Relaxed surfaces of Fe10GaB3 (Fm-3m)

Miller indices refer to the conventional cell with roughly a = 10.6 Å. A slab's termination, or an adsorbate's site, needn't be the most stable one. Unless it was free, the lattice is the bulk crystal's, which may come from another functional.

A (111) slab (12 B, 40 Fe and 4 Ga atoms, net moment 97.2 μB), relaxed in r2SCAN with the first 22 atoms held:
56
Lattice="7.5234 0 0 -3.7617 6.5155 0 0 0 25.4757" pbc="T T F"
Fe 0 2 10.849
Fe -2.03 5.515 10.849
Fe 2.03 5.515 10.849
Fe 3.762 0.704 11.136
Fe 2.49 2.906 11.136
Fe 5.033 2.906 11.136
B 1.699 0.981 11.529
B 5.824 0.981 11.529
B 3.762 4.554 11.529
Ga 0 4.344 11.677
Fe 0 0 12.263
Fe -1.219 2.172 13.213
Fe 1.219 2.172 13.213
Fe -2.49 4.374 13.213
Fe 2.49 4.374 13.213
Fe -1.272 6.485 13.213
Fe 1.272 6.485 13.213
Fe 0 4.344 14.163
Ga 0 0 14.749
B -1.699 3.363 14.897
B 1.699 3.363 14.897
B 0 6.306 14.897
Ga 3.762 2.172 6.774
Fe 2.479 0.045 7.153
Fe 5.045 0.045 7.153
Fe 1.279 2.124 7.153
Fe 6.245 2.124 7.153
Fe 2.562 4.346 7.153
Fe 4.962 4.346 7.153
Fe 0 0 7.991
B 0 1.936 8.803
B -2.085 5.547 8.803
B 2.085 5.547 8.803
Fe -1.242 3.626 9.133
Fe 1.242 3.626 9.133
Fe 0 5.778 9.133
Fe 1.878 1.084 9.403
Fe 5.645 1.084 9.403
Fe 3.762 4.347 9.403
Fe 2.461 1.421 15.269
Fe 5.062 1.421 15.269
Fe 3.762 3.673 15.269
Fe 0 2.348 15.586
Fe -1.728 5.342 15.586
Fe 1.728 5.342 15.586
Fe -1.706 3.359 17.007
Fe 1.706 3.359 17.007
Fe 0 6.313 17.007
Fe 1.292 0.746 17.336
Fe 6.231 0.746 17.336
Fe 3.762 5.023 17.336
Ga 3.762 2.172 17.477
B 0 2.379 17.7
B -1.702 5.326 17.7
B 1.702 5.326 17.7
Fe 0 4.344 18.442

A (111) slab (12 B, 40 Fe and 4 Ga atoms, net moment 99.8 μB), relaxed in r2SCAN:
56
Lattice="7.5234 0 0 -3.7617 6.5155 0 0 0 25.0114" pbc="T T F"
Fe 2.071 1.196 7.09
Fe 5.452 1.196 7.09
Fe 3.762 4.124 7.09
Fe 0 2.735 7.373
Fe -1.393 5.148 7.373
Fe 1.393 5.148 7.373
B 3.762 0.171 7.699
B 2.029 3.172 7.699
B 5.494 3.172 7.699
Ga 0 0 7.807
Fe 3.762 2.172 8.391
Fe 2.496 0.036 9.435
Fe 5.028 0.036 9.435
Fe 1.279 2.143 9.435
Fe 6.244 2.143 9.435
Fe 2.545 4.336 9.435
Fe 4.978 4.336 9.435
Fe 0 0 10.373
Ga 3.762 2.172 10.84
B 0 1.958 11.115
B -2.066 5.537 11.115
B 2.066 5.537 11.115
Fe -1.272 3.61 11.503
Fe 1.272 3.61 11.503
Fe 0 5.812 11.503
Fe 1.746 1.008 11.802
Fe 5.777 1.008 11.802
Fe 3.762 4.499 11.802
Fe 0 2.017 13.209
Fe -2.015 5.507 13.209
Fe 2.015 5.507 13.209
Fe 3.762 0.704 13.508
Fe 2.49 2.906 13.508
Fe 5.033 2.906 13.508
B 1.695 0.979 13.896
B 5.828 0.979 13.896
B 3.762 4.558 13.896
Ga 0 4.344 14.171
Fe 0 0 14.638
Fe -1.217 2.179 15.577
Fe 1.217 2.179 15.577
Fe -2.483 4.372 15.577
Fe 2.483 4.372 15.577
Fe -1.266 6.479 15.577
Fe 1.266 6.479 15.577
Fe 0 4.344 16.62
Ga 0 0 17.204
B -1.733 3.343 17.313
B 1.733 3.343 17.313
B 0 6.344 17.313
Fe 2.369 1.368 17.638
Fe 5.155 1.368 17.638
Fe 3.762 3.78 17.638
Fe 0 2.392 17.921
Fe -1.69 5.32 17.921
Fe 1.69 5.32 17.921

A (110) slab (18 B, 60 Fe and 6 Ga atoms, net moment 148.6 μB), relaxed in r2SCAN with the first 28 atoms held:
84
Lattice="7.5234 0 0 0 10.6397 0 0 0 24.2066" pbc="T T F"
Fe 3.762 5.32 10.832
Fe 1.272 1.798 10.885
Fe 6.252 1.798 10.885
Fe 1.272 8.841 10.885
Fe 6.252 8.841 10.885
Fe 0 4.095 11.345
B 1.699 5.32 11.312
B 5.824 5.32 11.312
Fe 0 6.545 11.345
Fe 3.762 1.225 11.643
Fe 3.762 9.415 11.643
B 2.063 0 11.676
B 5.461 0 11.676
Fe 2.49 3.522 12.103
Fe 5.033 3.522 12.103
Fe 2.49 7.118 12.103
Fe 5.033 7.118 12.103
Fe 0 0 12.156
Fe 2.03 1.225 13.375
Fe 5.494 1.225 13.375
B 3.762 2.403 13.375
Ga 0 2.66 13.375
Fe 1.219 5.32 13.375
Fe 6.305 5.32 13.375
Ga 0 7.98 13.375
B 3.762 8.237 13.375
Fe 2.03 9.415 13.375
Fe 5.494 9.415 13.375
Fe 2.533 3.519 7.201
Fe 4.99 3.519 7.201
Fe 2.533 7.121 7.201
Fe 4.99 7.121 7.201
Fe 0 0 7.307
Fe 3.762 1.229 7.5
Fe 3.762 9.411 7.5
B 2.082 0 7.57
B 5.441 0 7.57
Fe 0 4.01 7.812
Fe 0 6.629 7.812
B 1.65 5.32 7.854
B 5.873 5.32 7.854
Fe 1.356 1.809 8.354
Fe 6.168 1.809 8.354
Fe 3.762 5.32 8.38
Fe 1.356 8.831 8.354
Fe 6.168 8.831 8.354
Fe 2.565 0 9.627
Fe 4.958 0 9.627
Ga 3.762 2.616 9.571
B 0 2.885 9.595
Fe 1.716 4.094 9.589
Fe 5.808 4.094 9.589
Fe 1.716 6.546 9.589
Fe 5.808 6.546 9.589
B 0 7.755 9.595
Ga 3.762 8.024 9.571
Fe 0 0 14.625
Fe 2.499 3.53 14.641
Fe 5.024 3.53 14.641
Fe 2.499 7.11 14.641
Fe 5.024 7.11 14.641
B 2.042 0 15.058
B 5.481 0 15.058
Fe 3.762 1.214 15.078
Fe 3.762 9.425 15.078
Fe 0 4.136 15.399
Fe 0 6.504 15.399
B 1.725 5.32 15.451
B 5.798 5.32 15.451
Fe 1.295 1.812 15.934
Fe 6.228 1.812 15.934
Fe 1.295 8.828 15.934
Fe 6.228 8.828 15.934
Fe 3.762 5.32 16.1
B 0 2.934 17.046
B 0 7.705 17.046
Fe 2.61 0 17.08
Fe 4.914 0 17.08
Ga 3.762 2.547 17.139
Fe 1.738 3.997 17.105
Fe 5.786 3.997 17.105
Fe 1.738 6.643 17.105
Fe 5.786 6.643 17.105
Ga 3.762 8.093 17.139

A (100) slab (12 B, 40 Fe and 4 Ga atoms, net moment 98.7 μB), relaxed in r2SCAN:
56
Lattice="7.5234 0 0 0 7.5234 0 0 0 24.7797" pbc="T T F"
Ga 3.762 0 7.301
B 3.762 3.762 7.621
Fe 1.357 1.235 7.903
Fe 6.167 1.235 7.903
Fe 1.357 6.289 7.903
Fe 6.167 6.289 7.903
Fe 3.762 2.066 8.492
Fe 1.853 3.762 8.465
Fe 5.67 3.762 8.465
Fe 3.762 5.458 8.492
B 2.084 2.077 9.705
B 5.44 2.077 9.705
Fe 0 2.482 9.697
Fe 0 5.042 9.697
B 2.084 5.446 9.705
B 5.44 5.446 9.705
Fe 2.547 0 9.777
Fe 4.977 0 9.777
Fe 2.039 3.762 10.931
Fe 5.484 3.762 10.931
Fe 3.762 2.022 10.963
Fe 3.762 5.501 10.963
Fe 1.263 1.284 11.527
Fe 6.26 1.284 11.527
Fe 1.263 6.239 11.527
Fe 6.26 6.239 11.527
B 3.762 3.762 12.139
Ga 3.762 0 12.429
Ga 0 3.762 12.351
B 0 0 12.64
Fe 2.498 2.478 13.253
Fe 5.025 2.478 13.253
Fe 2.498 5.046 13.253
Fe 5.025 5.046 13.253
Fe 1.722 0 13.849
Fe 5.801 0 13.849
Fe 0 1.74 13.817
Fe 0 5.784 13.817
Fe 1.215 3.762 15.003
Fe 6.309 3.762 15.003
Fe 3.762 1.28 15.083
B 1.678 1.684 15.074
B 5.846 1.684 15.074
B 1.678 5.839 15.074
B 5.846 5.839 15.074
Fe 3.762 6.243 15.083
Fe 1.909 0 16.314
Fe 5.615 0 16.314
Fe 0 1.696 16.288
Fe 0 5.828 16.288
Fe 2.405 2.527 16.877
Fe 5.118 2.527 16.877
Fe 2.405 4.996 16.877
Fe 5.118 4.996 16.877
B 0 0 17.159
Ga 0 3.762 17.479
